Relaxed structures: P-3m1 La2O3(0001) on I41/a SrMoO4(112)

4 cells of La2O3(0001) on 1 of SrMoO4(112), with [1-100] along [11-1]; the film is strained by +3.9% and −2.8% in the plane and −0.4% along its normal. The learned potential PET-MAD placed the film on the substrate, for up to three pairs of terminations. DFT then relaxed up to 6 Å on each side of the interface, with the rest of the substrate held and the rest of the film rigid, and the same atoms of each slab alone.

The interface (24 La, 12 Mo, 84 O and 12 Sr atoms), relaxed in r2SCAN+rVV10:
132
Lattice="7.0636 0 0 0 7.625 0 0 0 50.4" pbc="T T F"
O 0.522 5.955 6.756
O 4.359 6.235 7.592
O 2.208 0.473 7.819
O 4.836 1.513 8.06
Mo 3.812 0.066 8.398
Mo 0.318 5.645 8.411
Sr 3.949 3.903 8.508
O 6.392 4.139 8.535
Sr 0.229 1.754 8.553
O 1.914 5.221 9.107
O 6.707 7.095 9.246
O 2.401 2.352 9.9
O 3.792 7.341 10.158
O 6.489 2.347 10.826
O 4.317 4.214 10.961
O 6.93 5.218 11.419
Mo 2.371 1.927 11.625
Sr 2.366 5.748 11.612
Sr 5.88 7.59 11.636
Mo 5.899 3.8 11.655
O 1.344 0.491 11.821
O 3.966 1.57 12.32
O 1.734 3.344 12.48
O 4.471 6.08 13.117
O 5.847 3.452 13.386
O 1.52 6.187 14.024
O 6.353 0.361 14.175
O 1.91 1.438 14.631
Mo 0.89 0 14.856
Sr 4.422 1.906 14.856
Sr 0.89 3.812 14.856
Mo 4.422 5.719 14.856
O 3.402 4.281 15.082
O 6.023 5.358 15.538
O 3.792 7.156 15.689
O 6.529 2.267 16.327
O 0.841 7.264 16.596
O 3.578 2.375 17.233
O 1.347 4.173 17.385
O 3.968 5.25 17.841
Sr 2.948 0 18.066
Mo 6.48 1.906 18.066
Mo 2.948 3.812 18.066
Sr 6.48 5.719 18.066
O 5.46 0.469 18.291
O 1.017 1.545 18.747
O 5.85 3.344 18.899
O 1.523 6.08 19.536
O 2.899 3.452 19.805
O 5.649 6.191 20.453
O 3.438 0.397 20.63
O 6.045 1.438 21.096
Sr 1.516 1.94 21.32
Sr 4.979 3.774 21.26
Mo 1.465 5.74 21.27
Mo 5.031 7.621 21.305
O 0.444 4.302 21.519
O 3.072 5.353 21.902
O 0.892 7.214 22.076
O 3.529 2.213 23.014
O 4.997 7.246 23.036
O 0.6 2.446 23.641
O 5.476 4.405 23.617
O 1.01 5.41 24.142
Mo 7.04 3.97 24.313
Sr 0.069 0.138 24.437
Sr 3.479 5.711 24.418
Mo 3.548 1.939 24.78
O 2.565 0.424 24.971
O 5.304 1.715 25.071
O 2.732 3.476 25.259
O 6.715 3.897 26.038
O 3.822 5.718 26.863
O 0.083 7.512 26.942
O 3.638 1.837 27.003
La 5.884 1.833 27.679
La 2.471 7.552 27.723
La 2.5 3.793 27.808
La 5.912 5.63 27.911
O 0.123 3.653 28.479
O 4.433 3.787 29.115
O 4.949 7.594 29.109
O 1.807 5.846 29.317
O 1.816 1.56 29.404
La 3.908 1.795 30.815
La 0.488 3.681 30.809
La 0.526 7.538 30.837
La 3.893 5.621 30.852
O 6.257 5.606 31.309
O 6.259 1.806 31.396
O 2.716 3.712 31.543
O 2.743 7.521 31.598
O 3.994 1.801 33.291
O 0.463 3.707 33.291
O 3.994 5.613 33.291
O 0.463 7.519 33.291
La 6.272 1.8 33.94
La 2.74 3.706 33.94
La 6.272 5.612 33.94
La 2.74 7.519 33.94
O 1.619 1.8 35.427
O 5.151 3.706 35.427
O 1.619 5.612 35.427
O 5.151 7.519 35.427
La 4.024 1.8 36.915
La 0.492 3.706 36.915
La 4.024 5.612 36.915
La 0.492 7.519 36.915
O 6.304 1.8 37.565
O 2.772 3.706 37.565
O 6.304 5.612 37.565
O 2.772 7.519 37.565
O 4.039 1.802 39.328
O 0.507 3.708 39.328
O 4.039 5.614 39.328
O 0.507 7.52 39.328
La 6.325 1.8 39.996
La 2.794 3.706 39.996
La 6.325 5.612 39.996
La 2.794 7.518 39.996
O 1.698 1.804 41.477
O 5.23 3.71 41.477
O 1.698 5.616 41.477
O 5.23 7.523 41.477
La 4.29 1.806 43.031
La 0.758 3.712 43.031
La 4.29 5.619 43.031
La 0.758 7.525 43.031
O 6.555 1.803 43.634
O 3.023 3.709 43.634
O 6.555 5.615 43.634
O 3.023 7.522 43.634

The strained slab of P-3m1 La2O3(0001) alone (24 La and 36 O atoms), relaxed in r2SCAN+rVV10:
60
Lattice="7.0636 0 0 0 7.625 0 0 0 30.24" pbc="T T F"
O 3.764 1.792 6.883
O 3.764 5.605 6.883
O 0.19 3.698 7.239
O 0.19 7.511 7.239
La 5.955 1.791 7.65
La 2.582 3.698 7.619
La 5.955 5.604 7.649
La 2.583 7.511 7.619
O 4.793 3.699 9.044
O 4.793 7.511 9.043
O 1.736 1.791 9.239
O 1.736 5.603 9.239
La 3.933 1.792 10.646
La 0.518 3.699 10.623
La 3.933 5.604 10.646
La 0.519 7.511 10.623
O 6.296 1.791 11.193
O 6.295 5.604 11.194
O 2.727 3.697 11.363
O 2.727 7.51 11.362
O 4.018 1.791 13.079
O 0.486 3.697 13.079
O 4.018 5.603 13.079
O 0.486 7.509 13.079
La 6.295 1.79 13.728
La 2.763 3.696 13.728
La 6.295 5.603 13.728
La 2.763 7.509 13.728
O 1.643 1.79 15.215
O 5.174 3.696 15.215
O 1.643 5.603 15.215
O 5.174 7.509 15.215
La 4.047 1.79 16.702
La 0.515 3.696 16.702
La 4.047 5.603 16.702
La 0.515 7.509 16.702
O 6.327 1.79 17.352
O 2.796 3.696 17.352
O 6.327 5.603 17.352
O 2.796 7.509 17.352
O 4.062 1.792 19.116
O 0.53 3.698 19.116
O 4.062 5.604 19.116
O 0.53 7.511 19.116
La 6.349 1.79 19.783
La 2.817 3.696 19.783
La 6.349 5.602 19.783
La 2.817 7.509 19.783
O 1.722 1.794 21.265
O 5.253 3.7 21.265
O 1.722 5.607 21.265
O 5.253 7.513 21.265
La 4.313 1.796 22.818
La 0.781 3.702 22.818
La 4.313 5.609 22.818
La 0.781 7.515 22.818
O 6.578 1.793 23.422
O 3.046 3.699 23.422
O 6.578 5.606 23.422
O 3.046 7.512 23.422
